Relaxed structures from a DFT study of an O vacancy in a stack of amorphous HfO2 between TiN(001) electrodes

They can include metastable forms and reference structures, such as a clean host or a free molecule. Learned potentials proposed many of the starting structures, and made any amorphous part.

A periodic cell (Hf53N65O105Ti65), relaxed in HSE06:
288
Lattice="10.79 0 0 0 10.79 0 -0.3902 -0.1193 27.2244" pbc="T T T"
Ti 4.101 3.231 0.013
N 10.298 4.452 0.012
N 5.315 7.781 0.025
N 9.407 8.652 0.016
N 0.331 0.303 0.077
Ti 2.387 0.707 0.066
N 4.488 1.143 0.095
Ti 6.564 1.679 0.084
N 8.622 1.978 0.091
Ti 10.689 2.259 0.134
Ti 8.129 4.088 0.088
Ti 1.662 4.896 0.091
Ti 5.669 5.707 0.069
N 7.785 6.147 0.084
Ti 9.882 6.591 0.082
N 1.151 6.929 0.062
Ti 3.237 7.34 0.08
Ti 7.344 8.1 0.097
Ti 0.708 9.073 0.13
Ti 4.899 9.878 0.099
Ti 9.085 10.744 0.141
Ti 2.849 9.431 2.039
N 2.401 0.726 2.141
N 10.706 2.391 2.131
Ti 1.993 2.797 2.11
N 4.057 3.226 2.096
Ti 6.139 3.586 2.08
N 8.211 4.052 2.134
Ti 10.3 4.503 2.097
N 1.579 4.862 2.119
Ti 3.605 5.325 2.079
N 5.722 5.709 2.108
N 3.237 7.358 2.131
N 7.376 8.201 2.132
Ti 9.463 8.569 2.064
Ti 6.907 10.332 2.066
Ti 0.329 0.326 2.197
Ti 4.498 1.107 2.15
N 6.555 1.568 2.162
Ti 8.64 2.009 2.165
Ti 7.821 6.106 2.178
N 9.867 6.54 2.162
Ti 1.143 6.911 2.174
Ti 5.322 7.815 2.175
N 0.757 9.026 2.169
N 4.879 9.852 2.163
N 9.049 10.699 2.158
N 4.48 1.14 4.24
Ti 10.711 2.339 4.18
N 2.003 2.797 4.228
Ti 4.077 3.254 4.198
N 6.135 3.626 4.219
Ti 8.193 4.046 4.215
N 10.294 4.463 4.214
Ti 1.613 4.847 4.176
N 3.643 5.286 4.225
Ti 5.689 5.729 4.226
N 7.804 6.125 4.237
N 1.161 6.954 4.232
Ti 3.259 7.372 4.232
N 5.318 7.782 4.212
Ti 0.75 9.084 4.217
N 2.825 9.441 4.24
N 6.968 10.266 4.242
N 0.338 0.309 4.273
Ti 2.394 0.717 4.285
Ti 6.566 1.512 4.288
N 8.622 1.962 4.256
Ti 9.872 6.575 4.295
Ti 7.37 8.217 4.259
N 9.46 8.611 4.255
Ti 4.884 9.807 4.26
Ti 9.07 10.667 4.313
N 2.39 0.751 6.348
N 6.568 1.548 6.33
Ti 1.992 2.787 6.321
N 4.06 3.203 6.301
Ti 6.139 3.583 6.327
N 8.222 4.039 6.3
Ti 10.329 4.497 6.31
N 1.583 4.865 6.349
N 5.732 5.699 6.303
Ti 7.841 6.083 6.316
Ti 1.119 6.95 6.279
N 3.243 7.359 6.306
Ti 5.338 7.791 6.265
N 0.737 9.033 6.337
Ti 0.292 0.307 6.354
Ti 4.51 1.181 6.376
Ti 8.588 1.986 6.353
N -0.088 2.379 6.368
Ti 3.645 5.226 6.384
N 9.882 6.516 6.355
N 7.411 8.187 6.368
Ti 9.514 8.556 6.416
Ti 2.777 9.469 6.437
N 4.901 9.857 6.355
Ti 6.991 10.294 6.399
N 9.04 10.675 6.389
Ti 3.28 7.337 8.239
Ti 8.259 3.986 8.312
Ti 5.766 5.756 8.343
Ti 2.319 0.764 8.377
Ti 6.546 1.501 8.362
N 1.979 2.829 8.411
Ti 4.065 3.333 8.37
N 6.124 3.613 8.355
N 10.303 4.453 8.415
Ti 9.934 6.485 8.4
N 1.174 6.964 8.378
N 5.321 7.771 8.4
Ti 7.339 8.19 8.43
Ti 0.784 8.983 8.397
Ti 4.926 9.746 8.378
Ti 9.075 10.683 8.444
N 0.333 0.319 8.524
N 4.446 1.168 8.517
Ti -0.062 2.459 8.489
Ti 1.516 4.845 8.478
N 3.658 5.349 8.503
N 7.831 6.057 8.499
N 2.85 9.403 8.533
N 8.579 1.975 8.563
N 9.514 8.591 8.579
N 6.957 10.223 8.581
O 10.484 2.31 10.445
O 5.784 5.729 10.385
O 7.602 8.117 10.445
O 4.082 3.357 10.539
O 1.708 5.187 10.537
O 0.739 9.227 10.505
O 2.434 0.576 10.605
O 6.539 1.323 10.563
O 9.789 6.404 10.57
Hf 2.829 9.261 10.643
O 4.796 10.063 10.61
O 9.026 10.666 10.615
Hf 4.443 1.428 10.663
Hf 3.803 5.352 10.685
Hf 7.738 5.636 10.686
Hf 8.419 2.272 10.867
Hf 9.651 8.451 11.046
Hf 0.313 0.56 11.196
O 3.43 7.394 11.152
Hf 6.786 9.907 11.211
O 7.57 3.785 11.958
Hf 0.6 5.63 12.135
O 5.696 8.512 12.53
O 8.332 9.086 12.579
O 4.13 1.684 12.738
O 9.505 1.65 12.688
O 7.787 6.286 12.675
O 10.557 7.471 12.658
O 1.261 1.395 12.79
O 4.216 5.419 12.775
O 2.619 9.302 12.814
O -0.118 9.996 12.786
O 6.908 0.294 12.952
O 1.893 4.029 13.049
O 10.067 4.422 12.991
Hf 3.96 7.504 13.249
O 1.875 6.626 13.52
Hf 8.948 -0.034 13.741
Hf 2.782 0.466 13.734
Hf 3.784 3.624 13.698
Hf 7.904 4.613 13.764
Hf 7.17 7.869 13.771
Hf 0.4 2.898 13.946
Hf 0.791 8.516 14.083
O 5.481 7.167 14.643
O 4.398 10.281 14.736
Hf 6.087 0.678 14.808
O 2.433 2.221 14.832
O 6.275 4.663 14.891
O 7.403 9.459 15.013
O 8 1.312 15.061
O 4.987 2.326 15.119
O 2.94 7.896 15.169
O 9.951 9.589 15.24
O 1.744 10.165 15.161
O 8.969 3.896 15.321
O 8.142 6.494 15.319
O -0.124 1.548 15.435
O 3.452 4.55 15.482
O 0.601 4.616 15.458
Hf 2.03 6.008 15.598
O 0.264 7.15 15.748
Hf 6.185 6.115 16.288
Hf 9.759 5.501 16.4
Hf 3.727 9.384 16.447
Hf 8.995 2.306 16.598
Hf 3.541 2.608 16.604
Hf 0.378 10.642 16.611
O 6.244 -0.036 16.756
Hf 8.027 9.598 16.965
O 3.283 0.663 17.073
O 4.811 7.739 17.092
O 9.298 0.43 17.319
O 7.353 2.425 17.668
O 10.175 3.629 17.68
O 7.647 5.26 17.666
O 2.076 6.374 17.682
O 1.958 9.289 17.703
O 5.001 5.158 17.762
O 7.27 7.872 17.873
O 4.937 2.497 18.037
O 2.364 3.587 17.989
O 10.114 9.126 17.979
O 1.004 1.083 18.11
O 10.039 6.423 18.26
Hf 0.782 7.752 18.539
O 4.48 9.856 18.466
Hf 5.966 0.822 18.682
Hf 6.383 3.852 18.687
Hf 3.283 5.221 18.946
O 7.599 10.421 18.862
Hf 2.671 0.099 19.045
Hf 5.388 8.078 19.027
Hf 0.672 2.869 19.103
Hf 8.298 6.515 19.4
Hf 9.524 10.377 19.635
O 9.738 1.593 19.786
O 3.793 7.035 19.923
O 6.826 2.126 20.073
O 6.369 6.615 20.084
O 0.713 10.032 20.11
O 4.441 0.983 20.18
O 4.691 4.222 20.226
O 7.628 4.542 20.214
O 8.654 8.467 20.204
O 1.957 1.631 20.41
O 2.067 4.36 20.408
O 1.143 7.083 20.396
O 10.347 3.82 20.54
O 5.965 9.332 20.596
O 3.056 9.636 20.758
Hf 8.54 2.81 20.856
O 9.352 6.237 21.206
Hf 3.422 2.847 21.502
Hf 0.436 5.357 21.512
Hf 5.742 5.366 21.693
Hf 1.526 -0.024 21.846
Hf 2.789 7.638 21.772
Hf 4.725 10.422 21.796
O 9.06 10.601 21.79
Hf 7.65 9.047 21.857
O 3.305 0.952 22.536
O 6.657 7.221 22.649
O 4.961 3.524 22.707
O 4.168 6.175 22.674
O 8.445 2.358 22.758
O 1.725 6.225 22.824
O 4.282 8.659 22.773
O 1.733 9.115 22.936
O 2.222 3.528 22.976
O 7.092 4.766 23.013
O 6.431 10.353 22.97
O 0.545 1.173 23.076
O 10.085 4.814 23.137
Hf 8.547 6.186 23.08
O 8.982 8.192 23.127
Hf 9.442 0.992 23.61
Hf 2.957 5.231 24.314
Hf 5.163 7.558 24.308
Hf 5.936 3.6 24.626
Hf 1.725 2.39 24.717
O 5.124 5.56 24.997
O 3.09 7.252 25
Hf 2.32 9.27 25.013
O 8.562 10.515 24.962
O 6.12 1.619 25.088
O 10.351 2.307 25.075
O 3.615 3.312 25.123
Hf 9.85 4.324 25.147
O 9.258 6.383 25.078
O 6.928 8.274 25.148
Hf 9.204 8.463 25.144
O 4.54 9.53 25.147
Hf 6.391 10.446 25.098
O 2.134 0.508 25.202
O 1.201 4.557 25.177
O 0.336 8.938 25.245
O 7.861 3.906 25.269
N 1.62 2.633 27.084
N 5.729 3.564 27.069
N 3.248 5.182 27.181
N 2.433 9.298 27.156
N 6.58 10.207 27.207
